Relaxed structures: Pm-3m Cu3Au(100) on Fm-3m Cu(100)

4 cells of Cu3Au(100) on 9 of Cu(100), with [001] along [011]; the film is strained by +1.6% and +1.6% in the plane and −2.2% along its normal. The learned potential PET-MAD placed the film on the substrate, for up to three pairs of terminations. DFT then relaxed up to 6 Å on each side of the interface, with the rest of the substrate held and the rest of the film rigid, and the same atoms of each slab alone.

The interface (16 Au and 111 Cu atoms), relaxed in r2SCAN+rVV10:
127
Lattice="7.5718 0 0 0 7.5718 0 0 0 38.4" pbc="T T F"
Cu 0 2.523 6.661
Cu 2.524 2.523 6.661
Cu 5.048 2.523 6.661
Cu 0 5.047 6.661
Cu 2.524 5.047 6.661
Cu 5.048 5.047 6.661
Cu 0 7.57 6.661
Cu 2.524 7.57 6.661
Cu 5.048 7.57 6.661
Cu 1.261 1.261 8.379
Cu 3.785 1.261 8.379
Cu 6.309 1.261 8.379
Cu 1.261 3.784 8.379
Cu 3.785 3.784 8.379
Cu 6.309 3.784 8.379
Cu 1.261 6.308 8.379
Cu 3.785 6.308 8.379
Cu 6.309 6.308 8.379
Cu 0.001 0.001 10.157
Cu 2.525 0.001 10.157
Cu 5.048 0.001 10.157
Cu 0.001 2.525 10.157
Cu 2.525 2.525 10.157
Cu 5.048 2.525 10.157
Cu 0.001 5.049 10.157
Cu 2.525 5.049 10.157
Cu 5.048 5.049 10.157
Cu 1.262 1.262 11.911
Cu 3.786 1.262 11.911
Cu 6.31 1.262 11.911
Cu 1.262 3.786 11.911
Cu 3.786 3.786 11.911
Cu 6.31 3.786 11.911
Cu 1.262 6.31 11.911
Cu 3.786 6.31 11.911
Cu 6.31 6.31 11.911
Cu 0 0 13.693
Cu 2.519 0.001 13.697
Cu 5.053 0 13.696
Cu 0 2.519 13.696
Cu 2.523 2.523 13.691
Cu 5.049 2.523 13.691
Cu 2.523 5.049 13.691
Cu 5.049 5.049 13.691
Cu 0 5.053 13.697
Cu 3.786 1.283 15.449
Cu 1.282 3.786 15.449
Cu 6.29 3.786 15.449
Cu 3.786 6.29 15.449
Cu 1.254 1.254 15.479
Cu 6.319 1.254 15.479
Cu 3.786 3.786 15.493
Cu 1.253 6.319 15.479
Cu 6.318 6.319 15.479
Cu 2.54 0.001 17.169
Cu 5.032 0 17.169
Cu 0 2.541 17.169
Cu 0 5.032 17.169
Cu 2.522 2.523 17.268
Cu 5.051 2.523 17.268
Cu 2.522 5.051 17.268
Cu 5.049 5.05 17.267
Cu 0 0.002 17.422
Cu 3.786 1.274 18.95
Cu 1.273 3.788 18.95
Cu 6.299 3.788 18.95
Cu 3.786 6.3 18.95
Cu 3.786 3.787 19.216
Cu 1.704 0.003 19.401
Cu 5.869 0.003 19.401
Cu 0 1.706 19.402
Cu 0 5.871 19.4
Au 2.146 2.147 20.85
Au 5.427 2.147 20.85
Au 2.144 5.43 20.85
Au 5.429 5.431 20.851
Cu 3.786 0.002 21.096
Cu 0 3.788 21.096
Cu 0 0.001 21.184
Cu 1.896 0.003 22.704
Cu 5.676 0.003 22.704
Cu 0 1.898 22.703
Cu 0 5.678 22.704
Cu 3.786 1.886 22.813
Cu 1.884 3.788 22.813
Cu 5.688 3.788 22.813
Cu 3.786 5.69 22.813
Cu 0 0.003 24.565
Cu 3.786 0.003 24.565
Au 1.893 1.895 24.565
Au 5.679 1.895 24.565
Cu 0 3.788 24.565
Cu 3.786 3.788 24.565
Au 1.893 5.681 24.565
Au 5.679 5.681 24.565
Cu 1.893 0.003 26.387
Cu 5.679 0.003 26.387
Cu 0 1.895 26.387
Cu 3.786 1.895 26.387
Cu 1.893 3.788 26.387
Cu 5.679 3.788 26.387
Cu 0 5.681 26.387
Cu 3.786 5.681 26.387
Cu 3.784 0.002 28.199
Cu 7.57 0.002 28.199
Au 1.893 1.895 28.187
Au 5.678 1.895 28.187
Cu 3.784 3.788 28.199
Cu 7.57 3.788 28.199
Au 1.893 5.681 28.187
Au 5.678 5.681 28.187
Cu 1.885 0.002 30.011
Cu 5.671 0.002 30.011
Cu 3.784 1.899 30.012
Cu 7.57 1.899 30.012
Cu 1.885 3.787 30.011
Cu 5.671 3.787 30.011
Cu 3.784 5.685 30.012
Cu 7.57 5.685 30.012
Cu 3.782 0.003 31.687
Cu 7.568 0.003 31.687
Cu 3.782 3.789 31.687
Cu 7.568 3.789 31.687
Au 1.89 1.894 31.827
Au 5.676 1.894 31.827
Au 1.89 5.68 31.827
Au 5.676 5.68 31.827

The strained slab of Pm-3m Cu3Au(100) alone (16 Au and 48 Cu atoms), relaxed in r2SCAN+rVV10:
64
Lattice="7.5718 0 0 0 7.5718 0 0 0 25.92" pbc="T T F"
Cu 1.892 0.004 6.677
Cu 5.678 0.004 6.677
Cu 0 1.896 6.677
Cu 3.786 1.896 6.677
Cu 1.892 3.79 6.677
Cu 5.678 3.79 6.677
Cu 0 5.682 6.677
Cu 3.786 5.682 6.677
Cu -0.001 0.004 8.411
Cu 3.785 0.004 8.411
Au 1.893 1.897 8.416
Au 5.679 1.897 8.416
Cu -0.001 3.79 8.411
Cu 3.785 3.79 8.411
Au 1.893 5.683 8.416
Au 5.679 5.683 8.416
Cu 1.893 0.005 10.217
Cu 5.679 0.005 10.217
Cu 0.001 1.898 10.217
Cu 3.786 1.898 10.217
Cu 1.893 3.79 10.217
Cu 5.679 3.79 10.217
Cu 0.001 5.684 10.217
Cu 3.786 5.684 10.217
Cu 0.001 0.005 12.025
Cu 3.787 0.005 12.025
Au 1.894 1.898 12.025
Au 5.68 1.898 12.025
Cu 0.001 3.791 12.025
Cu 3.787 3.791 12.025
Au 1.894 5.684 12.025
Au 5.68 5.684 12.025
Cu 1.894 0.005 13.848
Cu 5.68 0.005 13.848
Cu 0.001 1.898 13.848
Cu 3.787 1.898 13.848
Cu 1.894 3.791 13.848
Cu 5.68 3.791 13.848
Cu 0.001 5.684 13.848
Cu 3.787 5.684 13.848
Au 1.894 1.898 15.648
Au 5.68 1.898 15.648
Au 1.894 5.684 15.648
Au 5.68 5.684 15.648
Cu 3.785 0.005 15.659
Cu 7.571 0.005 15.659
Cu 3.785 3.791 15.659
Cu 7.571 3.791 15.659
Cu 1.886 0.004 17.472
Cu 5.672 0.004 17.472
Cu 0 1.902 17.472
Cu 3.786 1.902 17.472
Cu 1.886 3.79 17.472
Cu 5.672 3.79 17.472
Cu 0 5.688 17.472
Cu 3.786 5.688 17.472
Cu 3.783 0.006 19.148
Cu 7.569 0.006 19.148
Cu 3.783 3.791 19.148
Cu 7.569 3.791 19.148
Au 1.891 1.896 19.288
Au 5.677 1.896 19.288
Au 1.891 5.682 19.288
Au 5.677 5.682 19.288

The interface (16 Au and 111 Cu atoms), relaxed in r2SCAN+rVV10:
127
Lattice="7.5718 0 0 0 7.5718 0 0 0 38.4" pbc="T T F"
Cu 0 2.523 6.563
Cu 2.524 2.523 6.563
Cu 5.048 2.523 6.563
Cu 0 5.047 6.563
Cu 2.524 5.047 6.563
Cu 5.048 5.047 6.563
Cu 0 7.57 6.563
Cu 2.524 7.57 6.563
Cu 5.048 7.57 6.563
Cu 1.261 1.261 8.281
Cu 3.785 1.261 8.281
Cu 6.309 1.261 8.281
Cu 1.261 3.784 8.281
Cu 3.785 3.784 8.281
Cu 6.309 3.784 8.281
Cu 1.261 6.308 8.281
Cu 3.785 6.308 8.281
Cu 6.309 6.308 8.281
Cu 0.001 0.001 10.059
Cu 2.525 0.001 10.059
Cu 5.048 0.001 10.059
Cu 0.001 2.525 10.059
Cu 2.525 2.525 10.059
Cu 5.048 2.525 10.059
Cu 0.001 5.049 10.059
Cu 2.525 5.049 10.059
Cu 5.048 5.049 10.059
Cu 1.262 1.262 11.813
Cu 3.786 1.262 11.813
Cu 6.31 1.262 11.813
Cu 1.262 3.786 11.813
Cu 3.786 3.786 11.813
Cu 6.31 3.786 11.813
Cu 1.262 6.31 11.813
Cu 3.786 6.31 11.813
Cu 6.31 6.31 11.813
Cu 0.014 2.541 13.596
Cu 2.522 2.532 13.6
Cu 5.03 2.54 13.595
Cu 0.007 5.048 13.6
Cu 2.523 5.048 13.607
Cu 5.04 5.048 13.6
Cu 0.014 7.556 13.596
Cu 2.522 7.564 13.6
Cu 5.03 7.557 13.596
Cu 6.305 1.264 15.256
Cu 1.294 1.262 15.369
Cu 3.746 1.262 15.373
Cu 1.273 3.801 15.411
Cu 3.771 3.799 15.408
Cu 6.308 3.823 15.372
Cu 1.274 6.296 15.412
Cu 3.77 6.297 15.409
Cu 6.308 6.276 15.37
Cu 5.092 0.049 17.023
Cu 7.518 0.051 17.018
Cu 5.091 2.478 17.024
Cu 7.519 2.476 17.02
Cu 2.514 2.53 17.24
Cu 2.531 5.044 17.208
Cu 0.009 5.052 17.249
Cu 5.042 5.051 17.237
Cu 2.514 7.563 17.245
Cu 6.284 1.272 19.026
Au 0.689 3.251 19.241
Au 4.295 3.259 19.228
Au 0.685 6.869 19.245
Au 4.298 6.86 19.233
Cu 2.493 1.271 19.388
Cu 6.284 5.059 19.389
Cu 2.485 5.062 19.622
Cu 0.536 1.275 21.006
Cu 4.45 1.275 20.997
Cu 6.275 3.102 21
Cu 6.275 7.017 21.003
Cu 2.495 3.095 21.148
Cu 4.455 5.059 21.146
Cu 2.494 7.025 21.15
Cu 0.525 5.059 21.151
Cu 2.492 1.274 22.896
Cu 6.277 1.274 22.859
Au 0.58 3.148 22.889
Au 4.404 3.148 22.888
Cu 2.491 5.06 22.863
Cu 6.276 5.06 22.896
Au 0.58 6.972 22.89
Au 4.403 6.972 22.889
Cu 0.599 1.274 24.693
Cu 4.384 1.274 24.693
Cu 2.491 3.167 24.693
Cu 6.277 3.167 24.693
Cu 0.599 5.06 24.693
Cu 4.384 5.06 24.693
Cu 2.491 6.953 24.693
Cu 6.277 6.953 24.693
Cu 2.491 1.274 26.516
Cu 6.277 1.274 26.516
Au 0.599 3.167 26.516
Au 4.384 3.167 26.516
Cu 2.491 5.06 26.516
Cu 6.277 5.06 26.516
Au 0.599 6.953 26.516
Au 4.384 6.953 26.516
Cu 0.597 1.274 28.327
Cu 4.383 1.274 28.327
Cu 2.491 3.167 28.327
Cu 6.277 3.167 28.327
Cu 0.597 5.059 28.327
Cu 4.383 5.059 28.327
Cu 2.491 6.953 28.327
Cu 6.277 6.953 28.327
Cu 2.49 1.274 30.156
Cu 6.276 1.274 30.156
Au 0.597 3.167 30.15
Au 4.383 3.167 30.15
Cu 2.49 5.06 30.156
Cu 6.276 5.06 30.156
Au 0.597 6.953 30.15
Au 4.383 6.953 30.15
Cu 0.596 1.272 31.909
Cu 4.382 1.272 31.909
Cu 2.489 3.166 31.909
Cu 6.274 3.166 31.909
Cu 0.596 5.058 31.909
Cu 4.382 5.058 31.909
Cu 2.489 6.952 31.909
Cu 6.274 6.952 31.909

The strained slab of Pm-3m Cu3Au(100) alone (16 Au and 48 Cu atoms), relaxed in r2SCAN+rVV10:
64
Lattice="7.5718 0 0 0 7.5718 0 0 0 25.92" pbc="T T F"
Au 0.59 3.171 6.659
Au 4.376 3.171 6.659
Au 0.59 6.956 6.659
Au 4.376 6.956 6.659
Cu 2.482 1.278 6.806
Cu 6.268 1.278 6.806
Cu 2.482 5.063 6.806
Cu 6.268 5.063 6.806
Cu 0.59 1.278 8.466
Cu 4.376 1.278 8.466
Cu 2.483 3.171 8.466
Cu 6.269 3.171 8.466
Cu 0.59 5.063 8.466
Cu 4.376 5.063 8.466
Cu 2.483 6.956 8.466
Cu 6.269 6.956 8.466
Cu 2.483 1.278 10.248
Cu 6.269 1.278 10.248
Cu 2.483 5.064 10.248
Cu 6.269 5.064 10.248
Au 0.59 3.171 10.27
Au 4.376 3.171 10.27
Au 0.59 6.957 10.27
Au 4.376 6.957 10.27
Cu 0.591 1.278 12.072
Cu 4.377 1.278 12.072
Cu 2.484 3.171 12.072
Cu 6.27 3.171 12.072
Cu 0.591 5.064 12.072
Cu 4.377 5.064 12.072
Cu 2.484 6.957 12.072
Cu 6.27 6.957 12.072
Cu 2.484 1.278 13.894
Cu 6.27 1.278 13.894
Au 0.591 3.171 13.894
Au 4.377 3.171 13.894
Cu 2.484 5.064 13.894
Cu 6.27 5.064 13.894
Au 0.591 6.957 13.894
Au 4.377 6.957 13.894
Cu 0.589 1.277 15.705
Cu 4.375 1.277 15.705
Cu 2.483 3.171 15.706
Cu 6.269 3.171 15.706
Cu 0.589 5.063 15.705
Cu 4.375 5.063 15.705
Cu 2.483 6.957 15.706
Cu 6.269 6.957 15.706
Cu 2.483 1.278 17.534
Cu 6.269 1.278 17.534
Au 0.589 3.171 17.528
Au 4.375 3.171 17.528
Cu 2.483 5.064 17.534
Cu 6.269 5.064 17.534
Au 0.589 6.957 17.528
Au 4.375 6.957 17.528
Cu 0.588 1.276 19.287
Cu 4.374 1.276 19.287
Cu 2.481 3.169 19.287
Cu 6.267 3.169 19.287
Cu 0.588 5.061 19.287
Cu 4.374 5.061 19.287
Cu 2.481 6.955 19.287
Cu 6.267 6.955 19.287
